Relaxed point defects in AlMg4SbTe4 (I-4)

Each is one defect in a periodic cell, named by the atoms that it adds and removes. Nearby atoms may have rearranged, and its site needn't be the most stable one. Unless it was free, the lattice is the bulk crystal's, which may come from another functional.

Mg in place of one Sb atom (Al5Mg21Sb4Te20, charge -1), relaxed in r2SCAN+rVV10:
50
Lattice="0 10.1178 0 -10.1178 0 0 -5.0589 5.0589 15.9827" pbc="T T T"
Al -10.095 0.058 0.098
Mg -2.071 6.122 0.095
Mg -7.538 4.74 0.477
Mg -0.229 4.128 0.655
Te -8.343 8.868 1.562
Te -1.748 1.25 1.657
Te -4.196 7.032 1.722
Te -5.785 2.986 1.768
Mg -9.186 5.988 2.649
Mg -7.129 10.911 3.197
Al -5.046 5.029 3.267
Mg -2.973 9.217 3.277
Mg -10.9 3.675 3.521
Te -7.07 5.92 4.679
Te -10.954 8.066 4.721
Sb -5.07 10.083 4.766
Te -9.153 1.858 4.886
Te -3.181 4.172 4.895
Mg -6.128 8.08 6.251
Al -10.127 9.997 6.322
Mg -4.097 12.055 6.335
Mg -8.114 3.983 6.452
Mg -12.108 6.188 6.468
Sb -10.135 5.034 7.933
Te -8.187 9.132 7.92
Te -12.064 11 7.872
Te -5.969 3.124 8.121
Te -4.202 7.021 8.065
Mg -11.205 3.089 9.472
Mg -9.102 6.979 9.499
Al -5.064 5.09 9.641
Mg -3.141 9.136 9.63
Mg -7.041 11.093 9.635
Te -9.185 12.134 11.14
Te -13.237 4.214 11.196
Te -6.994 6.048 11.175
Te -11.103 8.147 11.158
Sb -5.062 10.164 11.228
Al -10.13 10.138 12.586
Mg -6.029 8.195 12.819
Mg -4.153 12.187 12.783
Mg -8.223 4.096 12.857
Mg -12.097 6.196 12.976
Te -11.981 11.178 14.122
Te -8.244 9.321 14.21
Sb -10.1 5.165 14.495
Te -6.082 13.367 14.51
Te -14.207 7.183 14.699
Mg -8.911 7.154 15.918
Mg -11.179 13.241 15.924

Mg in place of one Sb atom (Al5Mg21Sb4Te20, charge -3), loosely relaxed in r2SCAN+rVV10:
50
Lattice="0 10.1178 0 -10.1178 0 0 -5.0589 5.0589 15.9827" pbc="T T T"
Al -0.068 10.009 0.087
Mg -2.397 5.4 0.347
Mg -9.666 6.28 0.794
Mg -8.353 3.799 0.865
Te -1.976 0.941 1.47
Te -5.669 3.135 1.595
Te -8.255 8.994 1.591
Te -4.235 7.107 1.759
Mg -0.927 4.518 2.65
Mg -6.984 1.062 3.072
Al -5.05 5.109 3.28
Mg -3.003 9.241 3.352
Te -9.211 2.617 3.557
Mg -9.349 6.809 3.646
Te -3.024 4.264 4.725
Sb -5.148 10.172 4.826
Te -6.963 5.856 4.914
Te -10.953 8.63 5.101
Mg -8.409 3.407 6.186
Mg -3.968 2.044 6.296
Mg -11.993 6.295 6.403
Mg -6.073 8.102 6.364
Al -9.708 10.801 6.577
Sb -10.06 4.962 7.809
Te -6.005 3.05 8.024
Te -12.13 11.108 8.031
Te -4.117 6.945 8.112
Te -8.085 9.007 8.086
Mg -11.174 3.139 9.487
Mg -9.038 6.834 9.498
Al -5.073 4.952 9.583
Mg -3.097 9.114 9.648
Mg -6.94 11.003 9.636
Te -9.149 12.029 11.121
Te -13.268 4.083 11.194
Te -6.965 5.824 11.233
Te -11.075 8.039 11.153
Sb -5.02 10.06 11.296
Al -10.236 10.107 12.63
Mg -5.974 8.023 12.788
Mg -12.147 6.068 12.905
Mg -14.081 11.99 12.854
Mg -8.141 13.945 12.932
Te -8.28 9.022 14.073
Sb -10.213 4.849 14.36
Te -12.107 10.735 14.427
Te -5.983 12.967 14.648
Te -14.221 6.935 14.653
Mg -9.043 6.867 15.751
Mg -11.269 12.985 15.916

Mg in place of one Sb atom (Al5Mg21Sb4Te20, charge +2, atomic moments summing to 0.3 μB), relaxed in r2SCAN+rVV10:
50
Lattice="0 10.1178 0 -10.1178 0 0 -5.0589 5.0589 15.9827" pbc="T T T"
Al -10.024 0.056 0.042
Mg -8.55 4.339 0.05
Te -1.81 1.281 1.542
Te -3.864 6.79 1.469
Te -6.251 3.265 1.559
Te -8.196 8.998 1.572
Mg -10.728 3.931 2.82
Mg -3.136 9.049 2.845
Mg -7.028 1.011 3.113
Al -5.041 5.041 3.085
Mg -9.255 6.75 3.075
Mg -2.069 11.372 4.476
Te -3.03 4.131 4.612
Te -6.91 6.104 4.607
Sb -4.848 10.296 4.619
Te -9.22 2.024 4.729
Te -11.085 8.313 4.716
Mg -5.916 8.266 6.196
Mg -8.14 4.198 6.354
Mg -12.125 6.193 6.399
Al -9.976 10.132 6.352
Mg -4.218 2.152 6.463
Te -8.038 9.26 7.836
Te -12.005 11.12 7.776
Sb -10.115 5.195 7.879
Te -4.127 7.096 8.018
Te -6.096 3.246 8.098
Mg -11.091 3.202 9.443
Mg -9.049 7.108 9.48
Al -5.045 5.176 9.59
Mg -13.144 9.177 9.651
Mg -7.057 11.196 9.725
Te -13.188 4.261 11.068
Te -6.993 6.032 11.126
Te -10.977 8.244 11.243
Sb -5.005 10.21 11.18
Te -9.23 12.151 11.265
Mg -6.021 8.177 12.675
Mg -14.128 12.247 12.674
Al -10.104 10.187 12.802
Mg -8.118 4.094 12.908
Mg -12.026 6.151 12.891
Te -8.106 9.249 14.286
Te -12.098 11.097 14.31
Sb -10.076 5.113 14.478
Te -14.216 7.074 14.505
Te -5.935 13.29 14.534
Mg -9.189 7.213 15.904
Mg -11.046 13.156 15.894
Mg -6.498 10.9 15.981

Mg in place of one Sb atom (Al5Mg21Sb4Te20, charge -2, atomic moments summing to 0.2 μB), loosely relaxed in r2SCAN+rVV10:
50
Lattice="0 10.1178 0 -10.1178 0 0 -5.0589 5.0589 15.9827" pbc="T T T"
Al -0.058 10.074 0.131
Mg -2.534 5.601 0.334
Mg -9.715 6.187 0.626
Mg -8.252 3.807 1.001
Te -1.977 1.053 1.513
Te -5.606 3.182 1.647
Te -8.232 9.047 1.602
Te -4.279 7.208 1.827
Mg -1.158 4.039 2.346
Mg -6.944 1.088 3.086
Al -5.021 5.16 3.33
Mg -9.179 6.848 3.428
Mg -3.002 9.306 3.418
Te -9.18 2.662 3.578
Te -2.955 4.288 4.701
Te -6.99 5.839 4.929
Sb -5.162 10.191 4.873
Te -10.9 8.483 4.993
Mg -8.4 3.367 6.238
Mg -3.945 2.072 6.296
Mg -6.08 8.097 6.388
Mg -11.959 6.26 6.463
Al -9.662 10.704 6.51
Sb -10.048 4.905 7.859
Te -12.083 11.033 7.937
Te -5.994 3.033 8.039
Te -4.116 6.924 8.111
Te -8.115 8.983 8.093
Mg -11.217 3.064 9.473
Mg -9.052 6.801 9.535
Al -5.082 4.947 9.597
Mg -3.108 9.116 9.63
Mg -6.965 10.985 9.642
Te -9.207 11.988 11.148
Te -13.264 4.09 11.201
Te -11.1 8.034 11.168
Te -6.956 5.841 11.256
Sb -5.02 10.074 11.289
Al -10.246 10.062 12.649
Mg -5.954 8.044 12.801
Mg -14.098 12.02 12.836
Mg -12.166 6.082 12.933
Mg -8.181 13.954 12.895
Te -8.261 9.08 14.097
Sb -10.201 4.885 14.373
Te -12.12 10.758 14.439
Te -14.211 7.009 14.719
Te -6.003 13.022 14.692
Mg -9.039 6.914 15.739
Mg -11.271 13.022 15.898

Al in place of one Te atom (Al6Mg20Sb5Te19, charge +1), relaxed in r2SCAN+rVV10:
50
Lattice="0 10.1178 0 -10.1178 0 0 -5.0589 5.0589 15.9827" pbc="T T T"
Mg -4.114 1.918 0.066
Mg -8.174 3.984 0.062
Mg -5.743 7.515 0.112
Al -7.777 9.346 0.694
Te -1.844 1.049 1.489
Sb -9.923 5.273 1.645
Te -6.004 3.124 1.743
Te -3.795 6.832 1.831
Mg -8.508 7.328 2.811
Mg -11.026 3.234 3.086
Mg -2.794 9.146 3.239
Al -4.956 4.992 3.321
Mg -6.837 11.232 3.542
Te -6.908 6.002 4.741
Te -10.724 8.139 4.707
Te -9.162 1.938 4.828
Te -3.032 4.04 4.804
Sb -4.871 9.952 4.798
Al -10.078 10.082 6.35
Mg -8.18 4.1 6.426
Mg -12.062 6.143 6.385
Mg -6.042 8.114 6.42
Mg -4.045 12.033 6.373
Te -8.163 9.23 7.949
Te -12.037 10.946 7.907
Te -6.034 3.138 8.015
Sb -10.184 5.039 7.978
Te -4.137 6.951 8.126
Mg -11.225 3.042 9.483
Mg -9.128 7.031 9.46
Al -5.158 5.029 9.632
Mg -3.106 9.072 9.696
Mg -7.128 11.239 9.672
Te -13.316 4.1 11.136
Sb -5.115 10.194 11.123
Te -7.174 5.903 11.177
Te -11.058 8.094 11.281
Te -9.323 12.09 11.332
Mg -6.305 8.23 12.524
Al -10.22 10.078 12.79
Mg -4.257 12.16 12.757
Mg -12.339 6.109 12.853
Mg -8.519 14.183 13.057
Te -14.461 7.241 14.255
Te -8.305 9.114 14.344
Te -12.181 10.986 14.288
Te -6.203 13.355 14.461
Sb -10.723 4.968 14.833
Al -15.101 5.23 15.822
Mg -6.874 11.024 15.963

Al in place of one Te atom (Al6Mg20Sb5Te19, charge +5), loosely relaxed in r2SCAN+rVV10:
50
Lattice="0 10.1178 0 -10.1178 0 0 -5.0589 5.0589 15.9827" pbc="T T T"
Mg -1.822 6.011 0.011
Mg -8.166 4.096 0.057
Te -2.146 0.908 1.591
Te -5.955 3.295 1.573
Sb -10.123 4.989 1.616
Al -4.844 9.65 1.577
Te -3.919 7.043 1.741
Mg -1.104 3.138 3.218
Al -5.071 5.117 3.241
Mg -9.255 6.631 3.503
Mg -7.051 1.734 3.566
Mg -2.734 9.02 3.581
Sb -5.252 9.948 4.294
Te -3.2 4.106 4.743
Te -6.998 5.842 4.813
Te -9.374 1.924 4.923
Te -10.945 8.049 5.134
Mg -4.127 12.014 6.215
Mg -6.233 8.072 6.274
Mg -8.206 3.937 6.632
Mg -2.158 5.952 6.645
Al -10.124 10.107 6.557
Te -12.212 10.964 7.884
Sb -10.175 5.052 8.029
Te -8.118 9.28 7.983
Te -5.989 3.021 8.067
Te -4.313 7.04 8.051
Mg -11.278 3.052 9.451
Mg -9.13 7.069 9.462
Al -5.18 5.057 9.562
Mg -3.139 9.021 9.7
Mg -7.091 11.201 9.823
Te -13.301 4.218 11.083
Te -7.123 5.993 11.14
Sb -5.046 10.155 11.231
Te -11.109 7.977 11.293
Te -9.384 12.115 11.325
Mg -6.182 8.192 12.608
Al -10.351 10.046 12.643
Mg -4.07 12.217 12.602
Mg -8.346 4.176 12.85
Mg -12.303 6.004 12.959
Te -8.295 9.364 14.228
Te -12.21 11.006 14.239
Te -6.145 13.226 14.36
Te -14.395 7.071 14.497
Sb -10.401 4.968 14.906
Mg -10.006 12.31 15.072
Al -5.655 5.263 15.604
Mg -9.117 7.286 15.796

Al in place of one Te atom (Al6Mg20Sb5Te19, charge -1), relaxed in r2SCAN+rVV10:
50
Lattice="0 10.1178 0 -10.1178 0 0 -5.0589 5.0589 15.9827" pbc="T T T"
Mg -1.876 5.972 0.02
Mg -4.114 1.92 0.078
Mg -8.187 3.877 0.116
Mg -6.203 7.528 0.272
Al -7.703 9.67 1.031
Te -1.849 0.963 1.468
Sb -10.003 5.164 1.66
Te -3.893 6.982 1.733
Te -5.922 3.231 1.769
Mg -8.484 7.308 2.52
Mg -11.03 3.095 3.087
Mg -6.911 11.061 3.21
Al -4.911 5.115 3.273
Mg -2.901 9.189 3.288
Te -6.918 6.082 4.683
Te -10.739 8.18 4.667
Te -9.093 1.957 4.843
Te -3.003 4.117 4.781
Sb -4.914 10.139 4.846
Mg -11.995 6.184 6.35
Mg -6.005 8.178 6.347
Al -10.058 10.114 6.309
Mg -8.136 4.144 6.367
Mg -3.99 12.127 6.399
Te -8.161 9.217 7.929
Te -11.995 10.972 7.927
Te -6.025 3.17 8.039
Sb -10.136 5.056 7.964
Te -4.129 6.949 8.099
Mg -11.186 3.074 9.489
Mg -9.094 7.03 9.477
Mg -7.124 11.222 9.648
Al -5.146 5.052 9.661
Mg -3.088 9.065 9.669
Te -13.293 4.097 11.149
Sb -5.115 10.158 11.096
Te -7.164 5.888 11.211
Te -11.062 8.053 11.269
Te -9.316 12.065 11.328
Mg -6.236 8.194 12.577
Al -10.219 10.04 12.785
Mg -4.235 12.107 12.758
Mg -12.286 6.07 12.951
Mg -8.594 14.123 13.168
Te -14.471 7.114 14.308
Te -8.285 9.108 14.322
Te -12.199 10.886 14.257
Te -6.223 13.273 14.408
Sb -10.671 4.951 14.897
Al -15.02 15.126 15.9

Al in place of one Te atom (Al6Mg20Sb5Te19, charge +2, atomic moments summing to 0.4 μB), relaxed in r2SCAN+rVV10:
50
Lattice="0 10.1178 0 -10.1178 0 0 -5.0589 5.0589 15.9827" pbc="T T T"
Mg -8.3 4.099 0.078
Al -0.062 10.054 0.059
Te -1.943 1.077 1.56
Te -6.053 3.15 1.637
Sb -10.105 5.394 1.659
Te -4.118 6.985 1.75
Mg -9.123 7.905 2.272
Al -6.307 8.28 3.034
Mg -11.052 3.265 3.083
Al -5.058 4.981 3.245
Mg -2.841 9.152 3.239
Mg -6.931 1.214 3.399
Te -7.055 6.055 4.587
Te -3.124 4.052 4.724
Te -10.805 8.163 4.696
Te -9.182 1.967 4.807
Sb -5.025 9.895 4.782
Mg -12.071 6.098 6.345
Al -10.125 10.107 6.326
Mg -4.085 12.101 6.355
Mg -8.198 4.053 6.499
Mg -6.158 7.982 6.497
Te -12.114 10.965 7.836
Te -8.22 9.228 7.923
Te -6.039 3.079 8.032
Sb -10.181 5.086 7.969
Te -4.111 6.938 8.044
Mg -11.203 3.048 9.445
Mg -9.145 7.053 9.519
Al -5.088 5.018 9.586
Mg -3.115 9.062 9.676
Mg -7.098 11.123 9.727
Te -13.258 4.12 11.099
Te -7.058 5.939 11.093
Sb -5.099 10.072 11.206
Te -9.297 12.065 11.25
Te -11.088 8.136 11.28
Mg -6.11 8.06 12.71
Mg -4.104 12.105 12.681
Al -10.194 10.113 12.768
Mg -12.188 6.062 12.892
Mg -8.32 14.189 12.869
Te -8.25 9.152 14.28
Te -12.145 11.013 14.319
Te -6.067 13.293 14.372
Sb -10.273 5.035 14.528
Te -14.303 6.972 14.546
Mg -6.938 11.075 15.813
Mg -9.152 7.05 15.917
Mg -11.231 13.085 15.941

Al in place of one Te atom (Al6Mg20Sb5Te19, charge +4, atomic moments summing to 0.4 μB), relaxed in r2SCAN+rVV10:
50
Lattice="0 10.1178 0 -10.1178 0 0 -5.0589 5.0589 15.9827" pbc="T T T"
Mg -8.204 4.042 0.101
Mg -2.032 6.064 0.054
Te -2.117 0.943 1.566
Sb -10.134 5.162 1.558
Al -5.115 9.993 1.639
Te -6.015 3.178 1.67
Te -4.152 7.023 1.71
Mg -1.033 3.189 3.108
Al -5.073 5.054 3.278
Mg -2.803 8.939 3.378
Mg -9.241 6.571 3.616
Mg -6.987 1.476 3.657
Sb -5.032 10.004 4.607
Te -3.125 4.116 4.716
Te -9.341 1.939 4.875
Te -6.942 5.867 4.882
Te -10.997 8.109 5.048
Mg -4.046 12.08 6.292
Mg -6.124 8.106 6.364
Al -10.131 10.125 6.508
Mg -8.157 3.927 6.614
Mg -2.112 6.004 6.591
Te -8.145 9.247 7.94
Te -12.151 10.981 7.919
Sb -10.164 5.032 7.978
Te -5.963 3.024 8.08
Te -4.23 6.996 8.101
Mg -9.094 7.024 9.438
Mg -11.232 3.055 9.464
Al -5.134 5.024 9.595
Mg -3.1 9.042 9.7
Mg -7.104 11.159 9.753
Te -13.278 4.145 11.111
Te -7.089 5.947 11.13
Te -11.051 8.027 11.238
Sb -5.082 10.109 11.182
Te -9.34 12.076 11.269
Mg -6.153 8.137 12.608
Mg -4.12 12.139 12.611
Al -10.214 10.034 12.657
Mg -8.324 4.082 12.809
Mg -12.237 6.038 12.85
Te -8.213 9.276 14.226
Te -12.219 10.853 14.173
Te -6.132 13.195 14.376
Te -14.346 7.04 14.472
Sb -10.288 5.093 14.641
Mg -10.73 12.672 15.432
Al -5.692 5.277 15.547
Mg -9.135 7.298 15.823

Al in place of one Te atom (Al6Mg20Sb5Te19, charge -2, atomic moments summing to 0.3 μB), relaxed in r2SCAN+rVV10:
50
Lattice="0 10.1178 0 -10.1178 0 0 -5.0589 5.0589 15.9827" pbc="T T T"
Mg -1.921 6.026 0.043
Mg -8.181 3.884 0.104
Al -10.021 10.013 0.074
Mg -6.286 7.887 0.227
Te -1.998 0.966 1.464
Al -8.025 9.529 1.465
Sb -10.08 5.057 1.636
Te -3.997 7.012 1.706
Te -5.949 3.175 1.761
Mg -8.681 7.19 2.649
Mg -11.088 3.013 3.084
Al -4.941 5.095 3.225
Mg -2.983 9.177 3.279
Mg -6.959 11.082 3.307
Te -6.937 6.012 4.696
Te -10.857 8.174 4.732
Te -3.024 4.129 4.765
Te -9.154 1.981 4.916
Sb -4.932 10.152 4.898
Mg -6.034 8.143 6.308
Al -10.084 10.1 6.337
Mg -8.137 4.129 6.435
Mg -12.018 6.174 6.376
Mg -3.968 12.144 6.406
Te -8.155 9.189 7.919
Sb -10.136 5.084 7.998
Te -11.993 10.995 7.958
Te -6 3.152 8.057
Te -4.112 6.973 8.063
Mg -11.132 3.076 9.52
Mg -9.093 7.047 9.522
Al -5.069 5.059 9.621
Mg -7.076 11.163 9.646
Mg -3.071 9.068 9.674
Te -13.252 4.102 11.137
Te -7.041 5.963 11.144
Sb -5.069 10.152 11.136
Te -11.053 8.099 11.286
Te -9.24 12.038 11.284
Mg -6.121 8.188 12.672
Al -10.173 10.076 12.806
Mg -4.119 12.093 12.787
Mg -12.193 6.043 12.958
Mg -8.312 14.193 12.953
Te -8.241 9.129 14.326
Te -12.117 10.933 14.329
Te -14.398 7.013 14.378
Te -6.112 13.235 14.404
Sb -10.342 4.899 14.566
Mg -9.233 6.965 15.95

Te in place of one Sb atom (Al10Mg40Sb9Te41, charge +1), relaxed in r2SCAN+rVV10:
100
Lattice="10.1178 10.1178 6.3931 -10.1178 0 12.7861 15.1767 -5.0589 3.1965" pbc="T T T"
Al 0.01 -0.004 0.004
Mg 11.103 -3.088 3.125
Mg 7.039 -1.015 3.262
Mg 3.088 0.985 3.266
Te 13.241 -4.107 4.712
Te 6.999 4.133 4.718
Sb 5.066 -0.003 4.799
Te 9.189 -1.941 4.864
Te 11.067 1.937 4.873
Te 0.947 1.951 4.863
Mg 4.05 -1.991 6.32
Mg 6.073 1.982 6.325
Mg 14.144 -2.048 6.382
Al -0.007 -0.001 6.392
Al 10.115 -0.009 6.385
Mg 16.215 2.048 6.384
Mg 1.994 4.045 6.495
Mg 12.092 4.072 6.464
Mg 8.131 6.073 6.461
Te 1.941 -0.916 7.906
Te 12.077 -0.909 7.908
Te -1.936 0.927 7.921
Te 8.189 0.922 7.914
Te 18.282 0.908 7.908
Te 12.059 9.187 7.918
Sb 20.235 5.044 7.985
Sb 10.109 5.062 7.994
Te 5.983 -3.118 8.062
Te 4.147 3.12 8.07
Te 14.234 3.109 8.062
Te 5.981 7.006 8.055
Te 16.104 6.992 8.054
Mg 11.137 -3.081 9.521
Mg -1.01 3.074 9.523
Mg 9.105 3.076 9.519
Mg 19.217 3.076 9.524
Mg 11.131 7.038 9.523
Al 5.059 5.069 9.59
Al 15.188 5.061 9.588
Mg -3.072 -1.007 9.667
Mg 7.044 -1.014 9.655
Mg 3.074 1.009 9.658
Mg 13.182 1.014 9.691
Mg 7.041 9.111 9.662
Te 7.001 4.146 11.111
Te 17.114 4.13 11.115
Te 3.122 5.982 11.124
Te 13.242 5.973 11.106
Sb -5.065 0.001 11.187
Sb 5.06 0 11.184
Sb 15.175 0.001 11.192
Te -0.916 -1.942 11.266
Te 9.199 -1.935 11.253
Te 0.927 1.938 11.262
Te 11.026 1.943 11.273
Te 9.194 8.184 11.252
Mg 4.043 -1.993 12.685
Mg -4.051 1.981 12.71
Mg 6.074 1.993 12.687
Mg 16.189 1.983 12.723
Mg 4.048 8.139 12.716
Mg 8.14 -4.044 12.847
Al -0.008 0.009 12.786
Al 10.121 -0.011 12.79
Mg 1.981 4.046 12.855
Mg 12.108 4.05 12.862
Mg 8.134 6.076 12.856
Mg 18.247 6.068 12.858
Te 1.944 -0.944 14.314
Te 12.056 -0.925 14.318
Te -1.945 0.926 14.318
Te 8.169 0.944 14.316
Sb 0.004 5.058 14.387
Sb 10.12 5.07 14.38
Sb 20.236 5.065 14.381
Te 5.97 -3.1 14.462
Te -6.005 3.124 14.466
Te 4.15 3.101 14.467
Te 14.257 3.12 14.457
Te 5.983 6.998 14.462
Mg -1.006 3.075 15.906
Mg 9.133 3.087 15.912
Mg 1.011 7.048 15.907
Mg 11.133 7.05 15.908
Mg 7.11 -1.038 15.993
Mg 3.011 1.035 15.991
Mg 13.203 1.01 16.049
Al -5.047 5.065 15.978
Al 5.051 5.068 15.985
Al 15.182 5.058 15.979
Te 6.992 4.109 17.499
Te 17.117 4.14 17.511
Te 3.116 5.988 17.508
Te 13.235 5.977 17.501
Te 5.061 0.001 17.58
Te 11.05 1.94 17.652
Te -0.916 8.186 17.658
Mg 4.053 8.134 19.108
Mg 12.111 4.049 19.249
Mg 8.138 6.065 19.251

Mg in place of one Al atom (Al9Mg41Sb10Te40, charge -1), relaxed in r2SCAN+rVV10:
100
Lattice="10.1178 10.1178 6.3931 -10.1178 0 12.7861 15.1767 -5.0589 3.1965" pbc="T T T"
Mg 0.002 0.002 0.002
Mg 11.13 -3.081 3.161
Al 5.056 5.045 3.191
Mg 7.029 -1.004 3.277
Mg 3.091 0.964 3.267
Te 6.989 4.109 4.717
Te 13.148 -4.072 4.795
Sb 5.073 0.008 4.834
Sb 15.19 0.008 4.806
Te 9.174 -1.927 4.873
Te 0.932 1.945 4.855
Te 11.045 1.942 4.867
Mg 4.054 -1.989 6.327
Mg 14.142 -1.984 6.315
Mg 6.082 1.985 6.347
Mg 16.193 1.991 6.327
Al 0.001 0.003 6.371
Al 10.116 0.004 6.395
Mg 8.143 6.065 6.433
Mg 1.978 4.052 6.452
Mg 12.092 4.063 6.469
Te 1.935 -0.924 7.907
Te 12.055 -0.902 7.93
Te -1.934 0.926 7.909
Te 8.188 0.926 7.937
Te 18.303 0.932 7.922
Sb 10.11 5.061 8.006
Te 12.151 9.136 7.989
Te 5.983 -3.125 8.074
Te 4.132 3.141 8.056
Te 14.255 3.131 8.063
Te 5.999 7.009 8.067
Te 16.124 6.992 8.069
Mg 11.134 -3.073 9.506
Mg -1.018 3.076 9.516
Mg 9.113 3.078 9.528
Mg 19.248 3.085 9.516
Mg 11.163 7.05 9.517
Mg 3.064 1.024 9.63
Al 5.067 5.075 9.585
Al 15.189 5.062 9.597
Mg -3.068 -1.01 9.654
Mg 7.044 -1.012 9.667
Mg 13.193 1.024 9.663
Mg 7.025 9.16 9.661
Sb 5.044 0.028 11.15
Te 6.997 4.138 11.118
Te 17.129 4.13 11.121
Te 3.123 5.981 11.119
Te 13.251 5.964 11.137
Te 9.214 -1.929 11.245
Sb -5.057 -0.013 11.172
Sb 15.176 0.005 11.191
Te 0.916 1.927 11.248
Te 9.189 8.183 11.244
Te -0.918 -1.942 11.254
Te 11.05 1.949 11.269
Mg 4.098 -1.964 12.717
Mg -4.067 1.971 12.712
Mg 6.069 1.978 12.706
Mg 16.189 1.986 12.725
Mg 4.021 8.127 12.748
Al 0.004 -0.009 12.792
Al 10.117 0.004 12.785
Mg 1.998 4.023 12.839
Mg 8.138 6.082 12.847
Mg 8.129 -4.02 12.861
Mg 12.11 4.046 12.874
Mg 18.257 6.072 12.867
Te 1.943 -0.933 14.309
Te 12.051 -0.929 14.314
Te -1.946 0.919 14.307
Te 8.184 0.95 14.303
Te 6.044 -3.025 14.388
Sb 0.013 5.021 14.353
Sb 20.207 5.042 14.421
Sb 10.12 5.075 14.383
Te -5.994 3.111 14.457
Te 4.142 3.11 14.458
Te 14.257 3.116 14.473
Te 5.985 6.993 14.456
Mg -1.012 3.069 15.908
Mg 9.109 3.085 15.906
Mg 0.956 7.015 15.918
Mg 11.145 7.046 15.918
Mg 7.037 -1.008 16.023
Al 5.049 5.06 15.987
Al 15.177 5.059 16.006
Mg 3.082 0.994 16.059
Mg 13.192 1 16.062
Te 6.998 4.141 17.505
Te 17.1 4.124 17.537
Te 3.113 5.991 17.506
Te 13.238 5.993 17.523
Te 11.025 1.928 17.639
Te -0.979 8.084 17.59
Mg 4.049 8.141 19.139
Mg 12.115 4.016 19.257
Mg 8.144 6.067 19.251
Sb 10.129 5.069 20.769
